Relaxed point defects in CdZnGe2P4 (I-4)

Each is one defect in a periodic cell, named by the atoms that it adds and removes. Nearby atoms may have rearranged, and its site needn't be the most stable one. Unless it was free, the lattice is the bulk crystal's, which may come from another functional.

Fe in place of one Ge atom (Cd6FeGe11P24Zn6, charge -2, atomic moments summing to 3.5 μB), relaxed in r2SCAN:
48
Lattice="2.7972 -8.3916 -5.4084 2.7972 8.3916 -5.4084 8.3916 -2.7972 5.4084" pbc="T T T"
Cd 5.599 0 -10.803
Zn 5.62 -2.832 -8.164
Ge 8.39 -0.027 -8.105
Zn 5.559 2.796 -8.061
P 4.278 -4.302 -6.814
P 6.946 -1.357 -6.832
P 4.272 1.266 -6.759
Ge 5.573 -5.68 -5.422
Cd 8.452 -2.867 -5.444
Cd 2.806 -2.802 -5.403
Ge 5.687 -0.027 -5.399
Ge 11.186 -0.01 -5.418
Cd 8.331 2.757 -5.36
Cd 2.841 2.855 -5.372
Ge 5.526 5.609 -5.412
P 6.866 -4.288 -4.029
P 12.504 -4.268 -3.966
P 4.32 -1.332 -4.004
P 9.907 -1.35 -3.994
P 4.356 4.272 -3.976
P 4.265 -6.925 -3.937
P 6.842 1.315 -3.949
Zn 8.382 0.008 -2.762
Zn 8.383 -5.605 -2.732
Ge 5.596 -2.82 -2.712
Ge 11.216 -2.796 -2.689
Zn 2.829 0.026 -2.695
Fe 5.593 2.799 -2.708
Ge 11.171 2.801 -2.692
Zn 8.364 5.599 -2.682
P 1.463 -1.463 -1.454
P 4.115 1.544 -1.451
P 7.087 4.044 -1.464
P 9.734 -9.682 -1.42
P 7.055 -7.089 -1.404
P 4.109 -4.073 -1.391
P 9.718 -4.098 -1.418
P 7.055 -1.499 -1.415
P 9.71 1.489 -1.419
Ge 8.382 -2.796 -0.01
Cd 5.557 0.051 -0.042
Ge 8.408 2.854 -0.025
P 9.67 -7.06 1.417
P 7.087 -4.127 1.405
P 4.089 -1.456 1.387
P 9.687 -1.452 1.391
P 7.121 1.481 1.385
Ge 8.404 0.016 2.695

Fe in place of one Ge atom (Cd6FeGe11P24Zn6, atomic moments summing to 3.5 μB), relaxed in r2SCAN:
48
Lattice="2.7972 -8.3916 -5.4084 2.7972 8.3916 -5.4084 8.3916 -2.7972 5.4084" pbc="T T T"
Cd 5.595 0.006 -10.806
Zn 5.591 -2.821 -8.151
P 6.832 -1.222 -6.883
P 4.344 1.219 -6.881
P 4.275 -4.283 -6.814
Ge 5.602 -5.593 -5.418
Cd 2.83 -2.76 -5.377
Cd 8.309 -2.732 -5.415
Fe 5.585 -0.008 -5.403
Cd 2.864 2.732 -5.415
Ge 5.598 5.579 -5.412
Cd 8.382 2.748 -5.348
P 4.306 -6.91 -4.004
P 12.469 -4.268 -4.008
P 6.874 -4.248 -3.993
P 4.365 -1.321 -3.981
P 9.872 -1.303 -4.018
P 6.831 1.303 -3.985
P 4.318 4.238 -4.002
Ge 5.597 -8.394 -2.722
Zn 2.778 -5.576 -2.733
Zn 8.384 -5.588 -2.71
Ge 5.559 -2.819 -2.668
Ge 11.175 -2.787 -2.726
Zn 2.807 -0.034 -2.705
Zn 8.376 0.017 -2.696
Ge 5.624 2.796 -2.684
Ge 11.189 2.791 -2.682
Zn 8.382 5.592 -2.703
P 9.731 -9.691 -1.427
P 7.054 -7.086 -1.412
P 4.124 -4.146 -1.378
P 9.73 -4.101 -1.417
P 1.468 -1.502 -1.392
P 7.067 -1.522 -1.413
P 4.129 1.505 -1.416
P 9.736 1.476 -1.389
P 7.044 4.128 -1.377
Ge 8.395 -8.393 -0.023
Ge 8.396 -2.81 -0.006
Cd 5.605 -0.002 -0.013
Ge 8.383 2.794 0.002
P 9.671 -7.039 1.393
P 7.105 -4.133 1.422
P 4.099 -1.47 1.398
P 9.698 -1.485 1.408
P 7.1 1.461 1.416
Ge 8.416 0.002 2.705

Fe in place of one Ge atom (Cd6FeGe11P24Zn6, charge +2, atomic moments summing to 2.1 μB), loosely relaxed in r2SCAN:
48
Lattice="2.7972 -8.3916 -5.4084 2.7972 8.3916 -5.4084 8.3916 -2.7972 5.4084" pbc="T T T"
Zn 5.562 -2.818 -8.128
P 4.279 -4.293 -6.79
P 6.841 -1.226 -6.794
P 4.344 1.238 -6.828
Ge 5.591 -5.603 -5.393
Cd 2.816 -2.753 -5.409
Cd 8.364 -2.794 -5.41
Fe 5.57 -0.014 -5.439
Cd 8.386 2.746 -5.405
Cd 2.811 2.781 -5.42
P 4.293 -6.936 -3.986
P 6.9 -4.27 -3.989
P 12.481 -4.266 -4.014
P 9.9 -1.324 -4.033
P 4.436 -1.228 -4.013
P 6.753 1.221 -4.041
P 4.286 4.261 -4.011
Ge 5.603 -8.383 -2.697
Zn 2.821 -5.569 -2.718
Zn 8.418 -5.594 -2.696
Ge 5.632 -2.821 -2.67
Ge 11.189 -2.806 -2.716
Zn 2.772 0.014 -2.689
Zn 8.405 -0.039 -2.714
Ge 5.56 2.801 -2.696
Zn 8.373 5.593 -2.705
P 9.73 -9.7 -1.431
P 7.071 -7.098 -1.403
P 4.127 -4.096 -1.392
P 9.725 -4.073 -1.404
P 1.471 -1.501 -1.422
P 7.06 -1.491 -1.399
P 4.122 1.49 -1.402
P 9.711 1.484 -1.442
P 7.048 4.083 -1.418
Ge 8.424 -8.399 -0.02
Ge 2.793 -2.787 0
Ge 8.383 -2.803 0.006
Cd 0.005 0.001 -0.005
Cd 5.59 0 0.021
Ge 8.382 2.782 0.002
P 9.709 -7.047 1.409
P 7.072 -4.138 1.414
P 4.077 -1.466 1.422
P 9.692 -1.471 1.4
P 7.102 1.461 1.42
Ge 8.393 -5.6 2.7
Ge 8.404 0.005 2.714

Fe in place of one Ge atom (Cd6FeGe11P24Zn6, charge -4, atomic moments summing to 2.2 μB), relaxed in r2SCAN:
48
Lattice="2.7972 -8.3916 -5.4084 2.7972 8.3916 -5.4084 8.3916 -2.7972 5.4084" pbc="T T T"
Zn 5.668 -2.839 -8.175
Zn 5.548 2.794 -8.048
P 4.283 -4.31 -6.836
P 6.947 -1.342 -6.825
P 4.269 1.26 -6.752
Cd 8.462 -2.865 -5.452
Cd 2.801 -8.379 -5.391
Ge 5.567 -5.689 -5.421
Cd 2.821 -2.808 -5.412
Ge 5.696 -0.015 -5.381
Cd 8.339 2.742 -5.38
Cd 2.833 2.881 -5.388
Ge 5.542 5.588 -5.383
P 6.869 -4.287 -4.028
P 12.518 -4.285 -3.962
P 4.292 -1.31 -3.992
P 9.913 -1.343 -3.98
P 4.374 4.231 -3.957
P 4.222 -6.88 -3.925
P 6.831 1.353 -3.936
Zn 8.363 0.019 -2.788
Ge 5.605 -8.422 -2.746
Zn 8.384 -5.602 -2.731
Ge 5.575 -2.818 -2.725
Ge 11.223 -2.807 -2.691
Zn 2.807 0.033 -2.655
Fe 5.589 2.786 -2.694
Zn 8.357 5.558 -2.657
P 4.122 1.559 -1.472
P 7.051 4.024 -1.489
P 9.723 -9.686 -1.425
P 7.084 -7.115 -1.401
P 4.107 -4.076 -1.393
P 9.705 -4.091 -1.405
P 1.458 -1.488 -1.432
P 7.065 -1.493 -1.434
P 9.694 1.51 -1.433
Cd 5.548 0.053 -0.06
Ge 8.421 -8.395 0.014
Ge 8.365 -2.78 0.001
Ge 8.39 2.873 -0.035
P 9.718 -7.067 1.445
P 7.053 -4.101 1.412
P 4.147 -1.5 1.397
P 9.707 -1.454 1.394
P 7.109 1.491 1.379
Ge 8.37 -5.579 2.676
Ge 8.387 0.008 2.678

Fe in place of one Ge atom (Cd6FeGe11P24Zn6, charge -3, atomic moments summing to 2.7 μB), relaxed in r2SCAN:
48
Lattice="2.7972 -8.3916 -5.4084 2.7972 8.3916 -5.4084 8.3916 -2.7972 5.4084" pbc="T T T"
Cd 5.598 -0.005 -10.797
Zn 5.665 -2.845 -8.185
Ge 8.389 -0.037 -8.103
Zn 5.559 2.803 -8.054
P 4.291 -4.296 -6.813
P 6.95 -1.36 -6.823
P 4.273 1.271 -6.754
Ge 5.588 -5.705 -5.436
Cd 8.465 -2.875 -5.447
Cd 2.817 -2.792 -5.409
Ge 5.707 -0.005 -5.389
Cd 8.325 2.749 -5.363
Cd 2.837 2.871 -5.372
Ge 5.494 5.592 -5.401
P 6.855 -4.282 -4.037
P 12.516 -4.288 -3.959
P 4.32 -1.315 -4.006
P 9.912 -1.347 -3.988
P 4.377 4.221 -3.953
P 4.265 -6.925 -3.929
P 6.839 1.344 -3.93
Zn 8.369 0.012 -2.783
Zn 8.382 -5.589 -2.744
Ge 5.592 -2.811 -2.712
Ge 11.232 -2.799 -2.695
Zn 2.823 0.049 -2.684
Fe 5.601 2.786 -2.699
Ge 11.16 2.801 -2.693
Zn 8.346 5.569 -2.647
P 1.455 -1.461 -1.463
P 4.144 1.553 -1.485
P 7.053 4.018 -1.478
P 9.735 -9.684 -1.422
P 7.062 -7.089 -1.413
P 4.106 -4.064 -1.386
P 9.714 -4.087 -1.421
P 7.063 -1.494 -1.416
P 9.697 1.488 -1.421
Ge 8.389 -8.402 -0.012
Ge 8.376 -2.792 -0.007
Cd 5.538 0.051 -0.048
Ge 8.396 2.868 -0.031
P 9.672 -7.055 1.413
P 7.079 -4.123 1.408
P 4.083 -1.472 1.391
P 9.682 -1.447 1.391
P 7.118 1.481 1.385
Ge 8.407 0.027 2.7

Fe in place of one Ge atom (Cd6FeGe11P24Zn6, charge -1, atomic moments summing to 4.2 μB), loosely relaxed in r2SCAN:
48
Lattice="2.7972 -8.3916 -5.4084 2.7972 8.3916 -5.4084 8.3916 -2.7972 5.4084" pbc="T T T"
Zn 5.599 -2.824 -8.142
Ge 8.387 -0.012 -8.115
Zn 5.581 2.797 -8.094
P 4.26 -4.302 -6.818
P 6.936 -1.329 -6.831
P 4.279 1.276 -6.792
Cd 2.799 -8.392 -5.406
Ge 5.582 -5.63 -5.419
Cd 8.433 -2.841 -5.435
Ge 5.641 -0.027 -5.398
Cd 2.829 2.818 -5.374
Cd 8.359 2.765 -5.368
Ge 5.565 5.608 -5.406
P 4.282 -6.925 -3.979
P 6.882 -4.277 -4.012
P 12.497 -4.266 -3.984
P 9.912 -1.35 -4.005
P 4.303 -1.345 -4
P 6.857 1.3 -3.956
P 4.346 4.276 -3.976
Zn 8.383 -5.601 -2.716
Ge 5.59 -2.817 -2.707
Ge 11.205 -2.804 -2.692
Zn 2.815 0 -2.687
Zn 8.406 -0.006 -2.739
Fe 5.596 2.795 -2.716
Ge 11.173 2.799 -2.702
Zn 8.379 5.612 -2.687
P 4.114 1.547 -1.453
P 7.083 4.053 -1.463
P 9.728 -9.674 -1.411
P 7.053 -7.096 -1.405
P 4.116 -4.092 -1.392
P 9.715 -4.094 -1.411
P 1.462 -1.493 -1.429
P 7.062 -1.506 -1.424
P 9.726 1.491 -1.403
Ge 8.394 -8.387 -0.004
Cd 11.185 -5.597 0.003
Ge 8.386 -2.792 -0.003
Cd 5.572 0.031 -0.046
Ge 8.4 2.83 -0.018
P 9.68 -7.057 1.42
P 7.089 -4.122 1.407
P 9.686 -1.463 1.413
P 4.099 -1.446 1.394
P 7.099 1.478 1.385
Ge 8.389 0.013 2.69

Fe in place of one Ge atom (Cd6FeGe11P24Zn6, charge +1, atomic moments summing to 2.8 μB), relaxed in r2SCAN:
48
Lattice="2.7972 -8.3916 -5.4084 2.7972 8.3916 -5.4084 8.3916 -2.7972 5.4084" pbc="T T T"
Zn 5.58 -2.818 -8.148
Ge 8.376 0 -8.118
P 6.806 -1.222 -6.863
P 4.316 1.214 -6.871
P 4.266 -4.264 -6.797
Ge 5.581 -5.571 -5.393
Cd 13.973 -2.781 -5.399
Cd 2.852 -2.7 -5.384
Cd 8.314 -2.732 -5.417
Fe 5.574 0.015 -5.416
Cd 2.833 2.738 -5.41
Cd 8.345 2.728 -5.38
Ge 5.584 5.596 -5.406
P 4.294 -6.912 -3.996
P 12.466 -4.269 -4.013
P 6.873 -4.229 -3.981
P 9.868 -1.292 -4.026
P 4.298 4.242 -4.009
P 4.416 -1.215 -3.936
P 6.755 1.237 -3.946
Zn 2.781 -5.577 -2.733
Zn 8.375 -5.576 -2.695
Ge 11.165 -2.787 -2.746
Zn 2.771 0.024 -2.663
Zn 8.397 0.009 -2.676
Ge 5.577 2.81 -2.658
Ge 11.184 2.796 -2.692
Zn 8.371 5.604 -2.698
Ge 5.607 -2.795 -2.632
P 9.717 -9.678 -1.419
P 7.042 -7.091 -1.409
P 4.107 -4.112 -1.391
P 9.724 -4.073 -1.409
P 1.455 -1.493 -1.397
P 7.077 -1.491 -1.373
P 4.111 1.516 -1.377
P 9.729 1.494 -1.392
P 7.041 4.122 -1.385
Ge 8.4 -8.374 -0.014
Ge 8.381 -2.815 0.024
Cd 5.587 0.007 0.022
Ge 8.367 2.792 0.013
P 9.703 -7.015 1.395
P 7.062 -4.147 1.426
P 4.077 -1.464 1.413
P 9.678 -1.469 1.423
P 7.083 1.473 1.436
Ge 8.399 0.019 2.723

Ga in place of one Ge atom (Cd6GaGe11P24Zn6, charge +1), relaxed in r2SCAN:
48
Lattice="2.7972 -8.3916 -5.4084 2.7972 8.3916 -5.4084 8.3916 -2.7972 5.4084" pbc="T T T"
Zn 5.546 -2.809 -8.181
P 6.408 -0.833 -7.065
P 4.766 0.82 -7.066
P 4.259 -4.265 -6.85
Ge 5.616 -5.541 -5.474
Cd 2.802 -2.812 -5.387
Cd 8.405 2.78 -5.359
Ge 5.59 5.604 -5.401
Cd 8.458 -2.868 -5.27
Cd 2.771 2.897 -5.271
Ga 5.565 -0.008 -4.979
P 4.309 -6.84 -4.1
P 12.471 -4.317 -4.108
P 6.844 -4.231 -3.989
P 9.93 -1.304 -3.986
P 4.354 4.272 -3.956
P 6.967 1.37 -3.869
P 4.21 -1.41 -3.849
Ge 5.532 -8.293 -2.761
Ge 11.233 -2.89 -2.768
Zn 2.838 -5.57 -2.741
Zn 8.387 -5.576 -2.723
Ge 5.633 2.795 -2.653
Ge 11.188 2.796 -2.702
Ge 5.547 -2.829 -2.622
Zn 2.763 -0.022 -2.621
Zn 8.396 -0.043 -2.642
P 9.725 -9.663 -1.436
P 7.038 -7.072 -1.421
P 9.747 -4.104 -1.413
P 1.428 -1.518 -1.365
P 7.054 -1.533 -1.371
P 4.14 1.509 -1.4
P 9.741 1.47 -1.418
P 7.076 4.131 -1.41
P 4.113 -4.141 -1.341
Cd 11.167 -11.158 -0.012
Ge 8.393 -8.37 -0.03
Ge 8.411 -2.82 -0.002
Cd 5.575 -0.02 0.027
Ge 8.364 2.755 -0.041
P 9.679 -7.075 1.427
P 7.108 -4.119 1.423
P 9.721 -1.503 1.411
P 4.035 -1.444 1.449
P 7.086 1.46 1.401
Zn 5.598 -2.762 2.688
Ge 8.41 0.009 2.678

Ga in place of one Ge atom (Cd6GaGe11P24Zn6, atomic moments summing to 0.6 μB), loosely relaxed in r2SCAN:
48
Lattice="2.7972 -8.3916 -5.4084 2.7972 8.3916 -5.4084 8.3916 -2.7972 5.4084" pbc="T T T"
Zn 5.578 -2.744 -8.123
Ge 8.354 0.022 -8.069
Zn 5.528 2.817 -8.028
P 4.387 -4.399 -6.874
P 6.947 -1.339 -6.794
P 4.243 1.245 -6.769
Cd 2.785 -8.351 -5.386
Ge 5.647 -5.764 -5.396
Ge 5.556 -0.114 -5.409
Ge 11.141 0.019 -5.358
Cd 2.81 2.831 -5.406
Cd 8.375 -2.801 -5.303
Cd 8.187 2.746 -5.182
P 4.284 -1.546 -4.095
P 4.252 4.452 -4.116
P 6.897 -4.347 -3.99
P 12.478 -4.229 -3.973
P 4.239 -6.909 -3.913
P 9.873 -1.319 -3.929
P 6.562 1.127 -3.701
Zn 2.893 -0.018 -2.916
Ge 5.588 -2.899 -2.69
Ge 11.161 -2.815 -2.669
Ga 5.64 3.342 -2.696
Zn 8.342 -5.629 -2.638
Zn 8.375 -0.025 -2.648
P 4.785 1.306 -2.159
P 1.498 -1.351 -1.481
P 9.739 -9.592 -1.383
P 9.736 -4.163 -1.378
P 7.066 -1.6 -1.399
P 9.701 1.541 -1.397
P 7.192 4.314 -1.357
P 6.948 -7.063 -1.278
P 4.075 -4.09 -1.327
Cd 11.187 -5.791 -0.072
Cd 5.628 0.077 -0.092
Ge 8.388 -2.865 0.005
Ge 2.778 -2.634 -0.047
Ge 8.387 2.865 0.005
P 7.054 -4.121 1.441
P 9.669 -1.459 1.358
P 4.114 -1.336 1.374
P 7.088 1.507 1.406
P 9.647 -7.058 1.465
Ge 8.383 -5.531 2.734
Zn 5.656 -2.633 2.686
Ge 8.41 0.022 2.673

Ga in place of one Ge atom (Cd16GaGe31P64Zn16, charge -1), relaxed in r2SCAN:
128
Lattice="0 -11.1888 -10.8167 -11.1888 0 -10.8167 11.1888 0 -10.8167" pbc="T T T"
Zn -0.002 -8.393 -29.732
P -1.322 -9.906 -28.437
Ge -5.591 -11.185 -27.034
Cd -2.773 -8.371 -27.037
Cd 2.774 -8.414 -27.039
P -4.291 -9.857 -25.634
P 1.294 -9.869 -25.628
P -1.293 -6.912 -25.628
Zn 2.786 -11.176 -24.361
Zn -2.791 -11.181 -24.319
Ge -5.584 -8.392 -24.334
Ga -0.001 -8.393 -24.332
Ge 5.584 -8.394 -24.334
Zn 2.789 -5.607 -24.317
Ge 0.003 -2.809 -24.334
P -7.065 -9.682 -23.044
P -1.49 -9.684 -23.048
P 4.118 -9.68 -23.037
P -4.118 -7.104 -23.039
P 1.489 -7.103 -23.046
P -1.469 -4.098 -23.04
Cd -0.023 -11.168 -21.663
Cd 5.591 -11.186 -21.65
Cd 0.024 -5.618 -21.66
Ge -8.388 -8.394 -21.622
Ge -2.797 -8.428 -21.637
Ge 2.797 -8.358 -21.634
Ge 8.388 -8.39 -21.624
Ge -2.792 -2.803 -21.631
Ge 2.797 -2.801 -21.626
P -9.689 -9.725 -20.218
P -4.106 -9.722 -20.208
P 1.504 -9.719 -20.238
P 7.097 -9.731 -20.219
P -7.097 -7.054 -20.217
P -1.506 -7.067 -20.239
P 4.108 -7.063 -20.207
P -4.093 -4.133 -20.223
P 1.502 -4.135 -20.221
P -1.503 -1.469 -20.22
Ge 2.793 -11.178 -18.937
Zn -5.599 -8.393 -18.923
Zn -0.001 -8.392 -18.943
Zn 5.602 -8.391 -18.923
Ge -8.402 -5.598 -18.918
Ge -2.793 -5.607 -18.938
Ge 2.805 -5.594 -18.927
Ge 8.39 -5.589 -18.923
Zn 0.002 -2.803 -18.935
Ge -2.788 0.001 -18.919
Ge 2.798 -0.005 -18.922
P -6.923 -9.898 -17.633
P -1.326 -9.898 -17.636
P 4.271 -9.9 -17.636
P -9.87 -6.88 -17.621
P -4.27 -6.883 -17.634
P 1.326 -6.886 -17.638
P 6.925 -6.887 -17.631
P -6.921 -4.305 -17.634
P -1.33 -4.307 -17.641
P 4.267 -4.3 -17.626
P -4.27 -1.291 -17.635
P 1.321 -1.302 -17.645
Cd -2.8 -8.395 -16.24
Cd 2.8 -8.391 -16.242
Ge -5.598 -5.6 -16.215
Ge 0.002 -5.592 -16.223
Ge 5.599 -5.595 -16.219
Ge 11.16 -5.594 -16.209
Cd -2.793 -2.796 -16.236
Cd 2.796 -2.79 -16.233
Ge 0.031 0 -16.208
Ge 5.591 -0.001 -16.219
P -4.3 -9.856 -14.813
P 1.295 -9.854 -14.817
P -6.899 -6.931 -14.818
P -1.296 -6.928 -14.817
P 4.3 -6.932 -14.815
P -9.891 -4.265 -14.817
P -4.302 -4.258 -14.816
P 1.294 -4.261 -14.811
P 6.89 -4.262 -14.809
P -6.889 -1.335 -14.817
P -1.296 -1.332 -14.818
P 4.299 -1.331 -14.808
Ge -0.001 -8.392 -13.517
Zn -2.799 -5.591 -13.524
Zn 2.8 -5.595 -13.522
Zn 8.403 -5.606 -13.544
Ge -5.596 -2.797 -13.513
Ge -0.002 -2.788 -13.517
Ge 5.594 -2.799 -13.527
Zn 8.389 -0.003 -13.521
P -1.472 -9.683 -12.222
P -4.124 -7.101 -12.229
P 1.472 -7.102 -12.222
P -7.067 -4.086 -12.229
P -1.472 -4.087 -12.224
P 4.126 -4.087 -12.224
P -9.718 -1.507 -12.225
P -4.124 -1.51 -12.229
P 1.47 -1.497 -12.224
P 7.064 -1.511 -12.224
Cd -5.601 -5.597 -10.83
Cd -0.002 -5.593 -10.824
Cd 5.599 -5.601 -10.833
Ge -2.798 -2.795 -10.808
Ge 2.793 -2.794 -10.817
Cd -5.587 0.001 -10.828
P -1.502 -7.059 -9.402
P -4.098 -4.133 -9.41
P 1.503 -4.128 -9.406
P -7.094 -1.463 -9.409
P -1.502 -1.461 -9.404
P 4.09 -1.464 -9.408
Zn -5.596 -2.797 -8.112
Zn -0.001 -2.792 -8.12
Zn 5.592 -2.798 -8.116
Ge -2.804 -0.002 -8.11
P -1.32 -4.293 -6.831
P -4.268 -1.296 -6.81
P 1.331 -1.289 -6.823
Cd -2.794 -2.806 -5.419
Cd 2.793 -2.801 -5.418
Ge -0.001 -0.005 -5.405
P -1.294 -1.337 -3.994
Zn 2.797 -0.001 -2.706
Cd 0.001 -0.004 -0.006

Al in place of one Ge atom (AlCd16Ge31P64Zn16, charge -1), relaxed in r2SCAN:
128
Lattice="0 -11.1888 -10.8167 -11.1888 0 -10.8167 11.1888 0 -10.8167" pbc="T T T"
Ge -2.786 -11.188 -29.733
Zn -0.002 -8.393 -29.728
P -1.321 -9.906 -28.433
Ge -5.59 -11.184 -27.033
Cd -2.767 -8.367 -27.028
Cd 2.769 -8.418 -27.03
P -4.29 -9.856 -25.632
P 1.288 -9.879 -25.621
P -1.285 -6.903 -25.622
Zn 2.793 -11.179 -24.359
Zn -2.792 -11.187 -24.32
Ge -5.585 -8.392 -24.332
Al 0 -8.392 -24.329
Ge 5.586 -8.394 -24.333
Zn 2.791 -5.6 -24.317
Ge 0.004 -2.807 -24.333
P -1.501 -9.678 -23.052
P -7.065 -9.682 -23.042
P 4.124 -9.681 -23.034
P -4.121 -7.103 -23.035
P 1.502 -7.109 -23.05
P -1.469 -4.098 -23.04
Cd -0.025 -11.162 -21.67
Cd 0.028 -5.622 -21.667
Ge -8.388 -8.394 -21.619
Ge -2.802 -8.428 -21.633
Ge 2.806 -8.357 -21.63
Ge 8.389 -8.39 -21.621
Ge -2.79 -2.804 -21.63
Ge 2.797 -2.801 -21.624
P -9.689 -9.725 -20.215
P -4.11 -9.721 -20.203
P 1.506 -9.717 -20.24
P 7.099 -9.731 -20.217
P -7.097 -7.054 -20.214
P -1.506 -7.067 -20.241
P 4.114 -7.063 -20.203
P -4.092 -4.132 -20.222
P 1.502 -4.138 -20.223
P -1.502 -1.469 -20.219
Ge 2.793 -11.176 -18.937
Zn -5.602 -8.393 -18.918
Zn -0.001 -8.392 -18.945
Zn 5.606 -8.391 -18.919
Ge -8.402 -5.598 -18.916
Ge -2.792 -5.608 -18.938
Ge 2.806 -5.595 -18.927
Zn 0.003 -2.806 -18.936
Ge 2.797 -0.006 -18.92
P -6.926 -9.898 -17.628
P -1.326 -9.897 -17.636
P 4.272 -9.9 -17.635
P -9.869 -6.88 -17.617
P -4.269 -6.883 -17.633
P 1.326 -6.887 -17.638
P 6.931 -6.887 -17.627
P -6.92 -4.305 -17.633
P -1.33 -4.308 -17.641
P 4.268 -4.3 -17.626
P -4.27 -1.291 -17.634
P 1.321 -1.306 -17.646
Cd -2.799 -8.394 -16.239
Cd 2.8 -8.391 -16.242
Ge -5.598 -5.601 -16.214
Ge 0.002 -5.592 -16.223
Ge 5.6 -5.595 -16.218
Ge 11.161 -5.588 -16.211
Cd -2.794 -2.799 -16.237
Cd 2.797 -2.79 -16.232
Ge 0.033 -0.006 -16.209
Ge 5.593 0 -16.218
P -4.298 -9.855 -14.812
P 1.295 -9.854 -14.816
P -6.899 -6.932 -14.816
P -1.295 -6.928 -14.816
P 4.3 -6.933 -14.814
P -9.889 -4.26 -14.818
P -4.302 -4.259 -14.815
P 1.295 -4.262 -14.81
P 6.889 -4.261 -14.809
P -6.888 -1.333 -14.815
P -1.297 -1.337 -14.819
P 4.302 -1.332 -14.807
Ge 0 -8.392 -13.515
Zn -2.798 -5.591 -13.522
Zn 2.801 -5.595 -13.521
Zn 8.398 -5.605 -13.543
Ge -5.595 -2.797 -13.512
Ge -0.001 -2.789 -13.517
Ge 5.595 -2.798 -13.524
Zn 8.39 -0.002 -13.52
P -1.472 -9.683 -12.22
P -4.123 -7.101 -12.227
P 1.473 -7.102 -12.22
P -7.065 -4.085 -12.228
P -1.47 -4.087 -12.223
P 4.126 -4.087 -12.223
P -9.718 -1.506 -12.223
P -4.124 -1.512 -12.227
P 1.47 -1.498 -12.224
P 7.066 -1.512 -12.223
Cd -5.599 -5.595 -10.828
Cd -0.001 -5.593 -10.822
Cd 5.597 -5.599 -10.83
Ge -2.796 -2.795 -10.807
Ge 2.793 -2.794 -10.816
Cd -5.587 0 -10.827
Cd 5.595 0.001 -10.831
P -1.5 -7.059 -9.399
P -4.095 -4.131 -9.408
P 1.504 -4.128 -9.405
P -7.094 -1.463 -9.408
P -1.499 -1.457 -9.407
P 4.09 -1.464 -9.407
Ge -2.796 -5.588 -8.104
Zn -5.595 -2.797 -8.111
Zn 0 -2.789 -8.122
Zn 5.593 -2.798 -8.115
Ge -2.803 -0.001 -8.11
P -1.318 -4.289 -6.832
P -4.267 -1.295 -6.81
P 1.331 -1.287 -6.824
Cd -2.794 -2.806 -5.418
Cd 2.795 -2.797 -5.42
Ge 0 -0.003 -5.405
P -1.293 -1.336 -3.994
Zn 2.797 -0.001 -2.705
Cd 0.001 -0.003 -0.004
